Relaxed point defects in HgCaMo2O8 (P21/c)

Each is one defect in a periodic cell, named by the atoms that it adds and removes. Nearby atoms may have rearranged, and its site needn't be the most stable one. Unless it was free, the lattice is the bulk crystal's, which may come from another functional.

One interstitial H atom (Ca8HHg8Mo16O64, charge -2, atomic moments summing to 0.9 μB), loosely relaxed in HSE06:
97
Lattice="0 -11.4776 0 -4.197 -5.7388 9.347 -9.6015 -5.7388 -4.4528" pbc="T T T"
Hg -9.581 -5.83 -4.394
Mo -7.155 -8.906 -3.063
Mo -7.255 -14.685 -3.048
Hg -10.655 -14.229 -2.065
O -6.425 -13.506 -2.099
O -8.632 -9.391 -2.062
O -6.305 -7.724 -2.086
O -8.852 -15.163 -2.049
O -9.078 -12.062 -1.837
O -9.129 -6.408 -1.828
Hg -10.731 -8.957 -1.657
O -6.797 -4.722 -1.574
O -6.516 -10.381 -1.527
Mo -8.131 -11.108 -0.788
Mo -8.296 -16.903 -0.721
O -3.875 -7.584 -0.6
O -3.913 -13.333 -0.512
O -1.515 -9.253 -0.256
O -1.495 -3.478 -0.289
O -1.83 -6.581 -0.196
O -4.112 -10.617 -0.071
O -4.434 -4.972 -0.144
O -1.832 -12.341 -0.033
Ca -5.761 -8.69 0.025
Hg -0.002 -5.716 0.007
Ca -5.947 -14.204 0.106
O -9.882 -16.409 0.289
O -7.247 -12.302 0.295
O -7.453 -6.553 0.286
O -10.162 -13.713 0.495
O -10.107 -8.062 0.643
O -7.819 -15.378 0.772
O -9.543 -10.961 0.755
O -7.7 -9.537 0.778
Mo -3.53 -6.125 0.784
Mo -3.395 -11.796 0.976
H -9.868 -11.796 1.133
Mo -9.335 -14.692 1.609
Mo -9.18 -8.993 1.723
O -2.547 -5.075 1.661
O -4.963 -12.361 1.772
O -4.99 -6.742 1.786
O -2.538 -10.866 2.111
O -5.425 -15.072 2.246
O -5.243 -9.414 2.241
O -2.986 -13.559 2.338
O -2.906 -7.695 2.265
Ca -6.957 -11.488 2.401
Hg -12.69 -20.115 2.529
Ca -6.894 -17.205 2.465
O -10.918 -15.198 2.604
O -8.529 -13.534 2.618
O -10.844 -9.43 2.74
O -8.41 -7.774 2.692
O -11.191 -17.851 2.845
O -11.119 -12.081 2.798
O -8.84 -16.204 3.104
Mo -4.567 -13.911 3.237
O -8.767 -10.368 3.272
Mo -4.493 -8.247 3.277
Mo -10.355 -16.887 3.967
O -6.127 -13.116 4.024
Mo -10.371 -11.125 3.975
O -6.026 -7.613 4.085
Hg -2.29 -5.166 4.216
O -3.628 -9.192 4.397
O -4.031 -14.869 4.539
O -3.994 -12.227 4.574
O -6.356 -10.506 4.635
O -6.403 -16.447 4.654
Hg -2.134 -11.461 4.667
O -3.964 -6.544 4.702
Ca -7.899 -14.339 4.774
O -9.491 -12.293 4.921
Ca -7.953 -8.575 4.867
O -9.521 -18.043 4.965
O -11.927 -16.397 4.979
O -11.949 -10.703 4.987
O -12.271 -19.505 5.123
O -12.138 -13.704 5.099
O -9.827 -15.374 5.421
O -9.898 -9.65 5.528
Mo -5.579 -11.723 5.576
Mo -5.479 -6.083 5.655
O -7.051 -12.469 6.413
O -7.058 -18.315 6.461
O -4.701 -10.848 6.745
O -4.772 -16.569 6.836
O -7.377 -15.122 6.949
O -4.947 -13.536 6.911
O -7.428 -9.463 7.008
Hg -3.142 -8.59 6.997
O -4.988 -7.778 6.954
Ca -8.889 -17.13 7.088
Ca -9.042 -11.482 7.065
Mo -6.457 -14.01 7.94
Mo -6.594 -8.281 7.977

One interstitial H atom (Ca8HHg8Mo16O64, charge -3), loosely relaxed in HSE06:
97
Lattice="0 -11.4776 0 -4.197 -5.7388 9.347 -9.6015 -5.7388 -4.4528" pbc="T T T"
Hg -9.594 -11.454 -4.433
Mo -7.253 -14.699 -3.081
Mo -7.186 -8.923 -3.097
Ca -4.853 -5.791 -2.193
O -8.857 -15.188 -2.089
O -6.453 -13.513 -2.102
O -8.561 -9.42 -2.065
O -6.291 -7.814 -2.059
O -9.111 -6.407 -1.89
O -9.041 -11.969 -1.725
Hg -10.69 -8.675 -1.607
O -6.791 -4.715 -1.55
O -6.514 -10.546 -1.455
Mo -8.32 -16.911 -0.74
Mo -8.028 -11.143 -0.631
O -3.904 -7.49 -0.564
O -3.914 -13.332 -0.548
O -1.473 -3.464 -0.274
O -1.565 -9.232 -0.211
O -1.829 -12.324 -0.064
O -4.096 -10.585 -0.117
O -1.84 -6.538 -0.142
O -4.393 -4.89 -0.052
Ca -5.898 -14.36 -0.013
Ca -5.742 -8.645 0.072
O -9.925 -16.453 0.25
O -7.354 -12.411 0.317
O -7.451 -6.558 0.251
O -10.208 -13.711 0.454
O -7.89 -15.363 0.681
O -9.576 -10.877 0.739
O -9.976 -7.999 0.712
O -7.625 -9.656 0.771
Mo -3.428 -11.813 0.915
Mo -3.517 -6.089 0.862
H -9.957 -11.668 1.161
Mo -9.378 -14.687 1.568
O -5.061 -12.333 1.611
Mo -9.128 -8.953 1.845
O -4.989 -6.735 1.823
O -2.529 -5.146 1.856
O -5.701 -15.026 2.135
O -2.594 -10.952 2.121
O -3.198 -13.646 2.206
O -5.193 -9.414 2.262
Hg -1.06 -8.541 2.347
O -2.898 -7.725 2.256
Ca -6.912 -17.167 2.414
Ca -6.79 -11.318 2.472
O -10.934 -15.187 2.602
O -8.572 -13.548 2.578
O -8.167 -7.77 2.7
O -11.196 -17.836 2.837
O -10.997 -11.982 2.763
O -10.523 -9.277 2.963
O -8.862 -16.213 3.052
Mo -4.749 -13.906 3.115
Mo -4.439 -8.251 3.316
O -8.594 -10.487 3.363
Mo -10.344 -16.903 3.955
O -6.217 -13.021 3.983
Mo -10.254 -11.109 4.013
O -5.964 -7.697 4.163
O -4.378 -15.022 4.328
O -3.55 -9.191 4.417
Hg -2.322 -4.823 4.399
O -6.538 -16.53 4.633
O -4.018 -12.353 4.567
O -3.978 -6.461 4.65
Hg -2.136 -11.624 4.687
O -6.22 -10.455 4.675
Ca -7.948 -14.278 4.768
O -9.506 -18.068 4.939
Hg -13.772 -11.493 4.875
Ca -7.928 -8.593 4.909
O -11.921 -16.399 4.987
O -9.506 -12.343 4.997
O -11.897 -10.7 4.977
O -12.252 -19.507 5.108
O -12.127 -13.676 5.083
O -9.816 -15.419 5.427
Mo -5.547 -11.733 5.618
O -9.847 -9.673 5.582
Mo -5.521 -6.119 5.592
O -7.091 -18.395 6.444
O -7.078 -12.364 6.409
Hg -3.12 -14.785 6.62
O -4.617 -10.881 6.768
O -4.954 -16.606 6.852
O -7.413 -15.03 6.925
O -4.989 -7.788 6.929
Ca -8.787 -17.028 6.994
O -5.028 -13.501 6.979
O -7.412 -9.51 7.046
Hg -3.146 -8.584 6.991
Mo -6.452 -13.96 7.958
Mo -6.583 -8.294 7.972
